Relaxed crystal structures

EuBr2 (P42/mnm), relaxed in r2SCAN:
{"group": "P4_2/mnm", "cell": {"a": 7.077, "c": 4.59}, "sites": [["Eu", "2a", 0, 0, 0], ["Br", "4f", 0.3025, 0.3025, 0]]}

YbBr2 (P42/mnm), relaxed in r2SCAN:
{"group": "P4_2/mnm", "cell": {"a": 6.829, "c": 4.32}, "sites": [["Yb", "2a", 0, 0, 0], ["Br", "4f", 0.3007, 0.3007, 0]]}

YbCl2 (P42/mnm), relaxed in r2SCAN:
{"group": "P4_2/mnm", "cell": {"a": 6.427, "c": 4.125}, "sites": [["Yb", "2a", 0, 0, 0], ["Cl", "4f", 0.3015, 0.3015, 0]]}

HgBr2 (P42/mnm), relaxed in r2SCAN:
{"group": "P4_2/mnm", "cell": {"a": 5.917, "c": 5.836}, "sites": [["Hg", "2a", 0, 0, 0], ["Br", "4f", 0.292, 0.292, 0]]}

PbCl2 (P42/mnm), relaxed in r2SCAN:
{"group": "P4_2/mnm", "cell": {"a": 6.752, "c": 4.429}, "sites": [["Pb", "2a", 0, 0, 0], ["Cl", "4f", 0.3028, 0.3028, 0]]}

TlCl2 (P42/mnm), relaxed in r2SCAN:
{"group": "P4_2/mnm", "cell": {"a": 6.66, "c": 4.157}, "sites": [["Tl", "2a", 0, 0, 0], ["Cl", "4f", 0.2936, 0.2936, 0]]}

HfSe2 (P42/mnm), relaxed in r2SCAN:
{"group": "P4_2/mnm", "cell": {"a": 6.372, "c": 3.843}, "sites": [["Hf", "2a", 0, 0, 0], ["Se", "4f", 0.3016, 0.3016, 0]]}

LuCl2 (P42/mnm), relaxed in r2SCAN:
{"group": "P4_2/mnm", "cell": {"a": 6.734, "c": 3.373}, "sites": [["Lu", "2a", 0, 0, 0], ["Cl", "4f", 0.2787, 0.2787, 0]]}
